Relaxed structures: P63mc InN(0001)A on R-3m RbHoS2(0001)

8 cells of InN(0001)A on 6 of RbHoS2(0001), with [11-20] along [1-100]; the film is strained by −1.6% and −1.6% in the plane and +1.3% along its normal. The learned potential PET-MAD placed the film on the substrate, for up to three pairs of terminations. DFT then relaxed up to 6 Å on each side of the interface, with the rest of the substrate held and the rest of the film rigid, and the same atoms of each slab alone.

The interface (18 Ho, 64 In, 64 N, 18 Rb and 36 S atoms), relaxed in r2SCAN+rVV10:
200
Lattice="-6.0337 -3.4836 0 6.0337 -10.4507 0 0 0 60.48" pbc="T T F"
Rb 1.987 -10.465 6.578
Rb -0.024 -6.981 6.578
Rb -2.035 -3.498 6.578
S 4.013 -11.615 8.634
S 2.002 -8.131 8.634
S -0.009 -4.648 8.634
S 0.001 -11.609 8.657
S -2.011 -8.125 8.657
S -4.022 -4.642 8.657
Ho 1.989 -12.784 10.141
Ho -0.022 -9.3 10.141
Ho 4.033 -9.284 10.103
Ho -2.034 -5.817 10.141
Ho 2.021 -5.801 10.103
Ho 0.01 -2.317 10.103
S 6.018 -10.457 11.616
S 2.022 -10.442 11.617
S 0.01 -6.958 11.617
S 4.006 -6.974 11.616
S -2.001 -3.474 11.617
S 1.995 -3.49 11.616
Rb 0 -11.612 13.93
Rb -2.011 -8.128 13.93
Rb 2.011 -8.128 13.93
Rb -4.022 -4.645 13.93
Rb 0 -4.645 13.93
Rb -2.011 -1.161 13.93
S 0 -9.29 16.268
S 4.022 -9.29 16.268
S -2.011 -5.806 16.268
S 2.011 -5.806 16.268
S -4.022 -2.322 16.268
S 0 -2.322 16.268
Ho 2.011 -10.451 17.732
Ho 0 -6.967 17.732
Ho 4.022 -6.967 17.732
Ho -2.011 -3.484 17.732
Ho 2.011 -3.484 17.732
Ho 0 0 17.732
S 0 -11.612 19.197
S -2.011 -8.128 19.197
S 2.011 -8.128 19.197
S -4.022 -4.645 19.197
S 0 -4.645 19.197
S -2.011 -1.161 19.197
Rb 0 -9.29 21.535
Rb 4.022 -9.29 21.535
Rb -2.011 -5.806 21.535
Rb 2.011 -5.806 21.535
Rb -4.022 -2.322 21.535
Rb 0 -2.322 21.535
S 2.002 -10.459 23.857
S -2 -10.447 23.861
S -4.014 -6.96 23.862
S -0.006 -6.971 23.86
S -6.03 -3.482 23.861
S -2.023 -3.489 23.858
Ho 2.028 -8.126 25.332
Ho 0.01 -4.632 25.333
Ho -2 -1.156 25.331
Ho -0.017 -11.625 25.361
Ho -2.018 -8.133 25.36
Ho -4.043 -4.656 25.363
S 0.019 -9.306 26.78
S 4.015 -9.299 26.785
S -2.017 -5.782 26.781
S 2.021 -5.801 26.752
S -4.019 -2.323 26.777
S -0.013 -2.326 26.788
Rb 0.014 -6.957 28.865
Rb 2.065 -10.532 28.981
Rb -2.052 -3.405 28.997
N -2.975 -1.75 31.542
N 0.053 -6.992 31.649
In -3.853 -3.36 32.8
In -1.14 -1.794 32.798
In 2.18 -10.676 32.909
In -0.833 -8.592 32.851
In 1.882 -7.024 32.851
In -0.84 -5.446 32.923
In -0.978 -12.175 33.33
In -4 -6.94 33.328
N -2.027 -10.356 33.433
N -5.051 -5.12 33.402
N -1.857 -3.685 33.639
N 1.173 -8.931 33.668
N 1.033 -12.267 33.8
N 4.131 -10.48 33.8
N -1.996 -7.032 33.819
N 1.112 -5.237 33.819
In -1.994 -10.414 35.783
In 1.089 -8.786 35.818
In -5.013 -5.185 35.772
In -1.931 -3.556 35.798
In 1.067 -12.225 35.936
In 4.077 -10.487 35.936
In -1.955 -6.995 35.948
In 1.06 -5.254 35.948
N -0.984 -12.163 36.569
N 2.073 -10.492 36.629
N -0.927 -8.754 36.579
N 2.068 -7.024 36.579
N -4.006 -6.93 36.576
N -0.949 -5.257 36.628
N -3.942 -3.53 36.574
N -0.948 -1.802 36.574
In -0.951 -12.22 38.757
In 2.065 -10.478 38.757
In -0.951 -8.736 38.757
In -3.968 -6.995 38.757
In 2.065 -6.995 38.757
In -0.952 -5.253 38.757
In -3.968 -3.511 38.757
In -0.951 -1.769 38.757
N 1.06 -12.22 39.494
N -1.957 -10.478 39.494
N 4.077 -10.478 39.494
N 1.06 -8.736 39.494
N -1.957 -6.994 39.494
N -4.974 -5.252 39.494
N 1.06 -5.253 39.494
N -1.957 -3.511 39.494
In 1.06 -12.221 41.654
In -1.957 -10.479 41.654
In 4.076 -10.479 41.654
In 1.06 -8.737 41.654
In -1.957 -6.996 41.654
In -4.974 -5.254 41.654
In 1.06 -5.254 41.654
In -1.957 -3.512 41.654
N -0.951 -12.221 42.393
N 2.065 -10.479 42.393
N -0.951 -8.738 42.393
N -3.968 -6.996 42.393
N 2.065 -6.996 42.393
N -0.951 -5.254 42.393
N -3.968 -3.512 42.393
N -0.951 -1.77 42.393
In -0.951 -12.22 44.554
In 2.065 -10.478 44.554
In -0.951 -8.736 44.554
In -3.968 -6.995 44.554
In 2.065 -6.995 44.554
In -0.952 -5.253 44.554
In -3.968 -3.511 44.554
In -0.951 -1.769 44.554
N 1.06 -12.22 45.291
N -1.957 -10.478 45.291
N 4.077 -10.478 45.291
N 1.06 -8.736 45.291
N -1.957 -6.994 45.291
N -4.974 -5.252 45.291
N 1.06 -5.253 45.291
N -1.957 -3.511 45.291
In 1.06 -12.221 47.451
In -1.957 -10.479 47.451
In 4.076 -10.479 47.451
In 1.06 -8.737 47.451
In -1.957 -6.996 47.451
In -4.974 -5.254 47.451
In 1.06 -5.254 47.451
In -1.957 -3.512 47.451
N -0.951 -12.221 48.19
N 2.065 -10.479 48.19
N -0.951 -8.738 48.19
N -3.968 -6.996 48.19
N 2.065 -6.996 48.19
N -0.951 -5.254 48.19
N -3.968 -3.512 48.19
N -0.951 -1.77 48.19
In 2.066 -6.997 50.334
In -3.968 -3.514 50.334
In -0.96 -12.237 50.35
In 2.085 -10.48 50.351
In -0.96 -8.722 50.35
In -3.949 -6.996 50.351
In -0.96 -5.27 50.35
In -0.96 -1.755 50.35
N 4.078 -10.479 51.046
N -1.956 -6.996 51.046
N 1.068 -12.234 51.072
N -1.97 -10.479 51.072
N 1.067 -8.726 51.074
N 1.068 -5.267 51.072
N -4.967 -5.242 51.074
N -1.97 -3.512 51.072
In 0.961 -12.054 53.228
In -1.761 -10.482 53.228
In 0.956 -8.917 53.23
In 0.961 -5.087 53.228
In -1.761 -3.514 53.228
In 0.956 -1.95 53.23
In 4.078 -10.482 53.264
In -1.956 -6.998 53.264
N -0.968 -12.252 53.897
N 2.1 -10.484 53.897
N -0.971 -8.712 53.903
N -3.934 -7 53.897
N -0.968 -5.285 53.897
N -0.971 -1.745 53.903

The strained slab of P63mc InN(0001)A alone (64 In and 64 N atoms), relaxed in r2SCAN+rVV10:
128
Lattice="-6.0337 -3.4836 0 6.0337 -10.4507 0 0 0 35.84" pbc="T T F"
N -2.963 -8.734 6.764
N -5.98 -3.509 6.764
In -0.833 -12.423 8.031
In -1.137 -8.773 7.955
In -3.85 -7.198 8.031
In 2.192 -6.851 7.955
In -4.154 -3.548 7.955
In -0.825 -1.626 7.955
In 2.038 -10.428 8.483
In -0.979 -5.202 8.483
N 0.987 -8.608 8.556
N -2.03 -3.383 8.556
N -1.84 -10.679 8.793
N -4.857 -5.454 8.793
N 1.118 -12.215 8.948
N 4.045 -10.525 8.949
N -1.899 -6.989 8.948
N 1.028 -5.3 8.948
In -1.927 -10.528 10.936
In 1.02 -8.665 10.904
In -4.944 -5.303 10.935
In -1.996 -3.44 10.904
In 1.06 -12.225 11.072
In 4.083 -10.479 11.072
In -1.957 -6.999 11.071
In 1.066 -5.254 11.072
N 2.03 -10.414 11.71
N -0.948 -8.767 11.714
N 2.093 -7.011 11.714
N -0.987 -5.189 11.71
N -3.965 -3.542 11.714
N -0.924 -1.786 11.714
N -0.945 -12.229 11.768
N -3.961 -7.004 11.768
In -0.951 -12.217 13.888
In 2.066 -10.475 13.888
In -0.951 -8.733 13.888
In -3.968 -6.991 13.888
In 2.066 -6.991 13.888
In -0.951 -5.25 13.888
In -3.968 -3.508 13.888
In -0.951 -1.766 13.888
N 1.06 -12.216 14.624
N -1.956 -10.475 14.624
N 4.077 -10.475 14.624
N 1.06 -8.733 14.624
N -1.956 -6.991 14.624
N -4.973 -5.249 14.624
N 1.06 -5.249 14.624
N -1.956 -3.508 14.624
In 1.06 -12.218 16.785
In -1.957 -10.476 16.785
In 4.077 -10.476 16.785
In 1.06 -8.734 16.785
In -1.957 -6.992 16.785
In -4.973 -5.251 16.785
In 1.06 -5.251 16.785
In -1.957 -3.509 16.785
N -0.951 -12.218 17.524
N 2.066 -10.476 17.524
N -0.951 -8.734 17.524
N -3.968 -6.993 17.524
N 2.066 -6.993 17.524
N -0.951 -5.251 17.524
N -3.968 -3.509 17.524
N -0.951 -1.767 17.524
In -0.951 -12.217 19.684
In 2.066 -10.475 19.684
In -0.951 -8.733 19.684
In -3.968 -6.991 19.684
In 2.066 -6.991 19.684
In -0.951 -5.25 19.684
In -3.968 -3.508 19.684
In -0.951 -1.766 19.684
N 1.06 -12.216 20.421
N -1.956 -10.475 20.421
N 4.077 -10.475 20.421
N 1.06 -8.733 20.421
N -1.956 -6.991 20.421
N -4.973 -5.249 20.421
N 1.06 -5.249 20.421
N -1.956 -3.508 20.421
In 1.06 -12.218 22.581
In -1.957 -10.476 22.581
In 4.077 -10.476 22.581
In 1.06 -8.734 22.581
In -1.957 -6.992 22.581
In -4.973 -5.251 22.581
In 1.06 -5.251 22.581
In -1.957 -3.509 22.581
N -0.951 -12.218 23.32
N 2.066 -10.476 23.32
N -0.951 -8.734 23.32
N -3.968 -6.993 23.32
N 2.066 -6.993 23.32
N -0.951 -5.251 23.32
N -3.968 -3.509 23.32
N -0.951 -1.767 23.32
In -0.959 -12.234 25.481
In 2.085 -10.477 25.482
In -0.959 -8.719 25.48
In -3.948 -6.993 25.482
In 2.066 -6.994 25.464
In -0.959 -5.267 25.481
In -3.968 -3.511 25.464
In -0.959 -1.752 25.48
N 1.069 -12.231 26.202
N -1.97 -10.476 26.203
N 4.079 -10.476 26.177
N 1.067 -8.723 26.205
N -1.955 -6.993 26.177
N 1.069 -5.264 26.202
N -4.966 -5.239 26.205
N -1.97 -3.509 26.203
In 0.962 -12.051 28.359
In -1.76 -10.479 28.358
In 4.079 -10.478 28.394
In 0.957 -8.914 28.36
In -1.955 -6.995 28.394
In 0.962 -5.084 28.359
In -1.76 -3.511 28.358
In 0.957 -1.947 28.36
N -0.968 -12.248 29.027
N 2.1 -10.481 29.027
N -0.971 -8.709 29.034
N -3.933 -6.997 29.027
N -0.968 -5.281 29.027
N -0.971 -1.742 29.034

The strained slab of P63mc InN(0001)A alone (64 In and 64 N atoms), relaxed in r2SCAN+rVV10:
128
Lattice="-6.0337 -3.4836 0 6.0337 -10.4507 0 0 0 35.84" pbc="T T F"
In -0.998 -12.162 6.5
In -0.981 -8.785 6.5
In 2.117 -6.98 6.5
In -0.998 -5.194 6.5
In -3.917 -3.497 6.5
In -0.981 -1.818 6.5
N 3.022 -12.125 6.845
N 0.148 -10.477 6.843
N 3.003 -8.813 6.842
N -3.012 -8.641 6.845
N -3.031 -5.329 6.842
N 0.148 -3.51 6.843
N 0.045 -6.985 6.872
N -5.989 -3.502 6.872
In 0.088 -10.473 9.011
In 3.041 -8.764 9.011
In -2.988 -8.693 9.014
In -2.993 -5.28 9.011
In 0.088 -3.506 9.012
In -2.988 -1.726 9.014
In 0.047 -6.987 9.135
In -5.987 -3.504 9.135
N -0.968 -12.201 9.766
N 2.058 -10.471 9.808
N -0.964 -8.743 9.767
N -3.976 -6.987 9.808
N 2.073 -6.986 9.767
N -0.968 -5.234 9.766
N -3.961 -3.502 9.767
N -0.964 -1.776 9.767
In -0.959 -12.212 11.94
In 2.058 -10.47 11.94
In -0.959 -8.728 11.94
In -3.976 -6.986 11.94
In 2.058 -6.986 11.94
In -0.959 -5.245 11.94
In -3.976 -3.503 11.94
In -0.959 -1.761 11.94
N 0.047 -10.47 12.679
N -2.97 -8.728 12.679
N 3.063 -8.728 12.679
N 0.047 -6.986 12.679
N -2.97 -5.245 12.679
N -5.987 -3.503 12.679
N 0.047 -3.503 12.679
N -2.97 -1.761 12.679
In 0.047 -10.469 14.839
In -2.97 -8.727 14.839
In 3.063 -8.727 14.839
In 0.047 -6.985 14.839
In -2.97 -5.243 14.839
In -5.987 -3.502 14.839
In 0.047 -3.502 14.839
In -2.97 -1.76 14.839
N -0.959 -12.21 15.576
N 2.058 -10.469 15.576
N -0.959 -8.727 15.576
N -3.976 -6.985 15.576
N 2.058 -6.985 15.576
N -0.959 -5.243 15.576
N -3.976 -3.501 15.576
N -0.959 -1.76 15.576
In -0.959 -12.212 17.736
In 2.058 -10.47 17.736
In -0.959 -8.728 17.736
In -3.976 -6.986 17.736
In 2.058 -6.986 17.736
In -0.959 -5.245 17.736
In -3.976 -3.503 17.736
In -0.959 -1.761 17.736
N 0.047 -10.47 18.476
N -2.97 -8.728 18.476
N 3.063 -8.728 18.476
N 0.047 -6.986 18.476
N -2.97 -5.245 18.476
N -5.987 -3.503 18.476
N 0.047 -3.503 18.476
N -2.97 -1.761 18.476
In 0.047 -10.469 20.636
In -2.97 -8.727 20.636
In 3.063 -8.727 20.636
In 0.047 -6.985 20.636
In -2.97 -5.243 20.636
In -5.987 -3.502 20.636
In 0.047 -3.502 20.636
In -2.97 -1.76 20.636
N -0.959 -12.21 21.373
N 2.058 -10.469 21.373
N -0.959 -8.727 21.373
N -3.976 -6.985 21.373
N 2.058 -6.985 21.373
N -0.959 -5.243 21.373
N -3.976 -3.501 21.373
N -0.959 -1.76 21.373
In 2.059 -10.472 23.527
In -3.975 -6.989 23.527
In -0.956 -12.219 23.551
In -0.956 -8.725 23.552
In 2.053 -6.988 23.552
In -0.956 -5.252 23.551
In -3.981 -3.504 23.552
In -0.956 -1.758 23.552
N 0.055 -10.472 24.22
N -2.974 -8.723 24.224
N 3.06 -8.736 24.221
N 0.047 -6.988 24.25
N -2.973 -5.253 24.221
N -5.986 -3.505 24.25
N 0.055 -3.504 24.22
N -2.974 -1.756 24.224
In 0.035 -10.474 26.414
In -2.964 -8.741 26.421
In 3.069 -8.722 26.416
In -2.964 -5.239 26.416
In 0.035 -3.507 26.414
In -2.964 -1.774 26.421
In 0.048 -6.991 26.488
In -5.985 -3.508 26.488
N -0.96 -12.214 26.961
N -0.959 -8.735 26.965
N 2.062 -6.991 26.968
N -0.96 -5.247 26.961
N -3.972 -3.508 26.968
N -0.959 -1.768 26.965
N 2.058 -10.473 27.123
N -3.976 -6.989 27.123
In 2.045 -10.453 29.318
In -3.988 -6.969 29.318
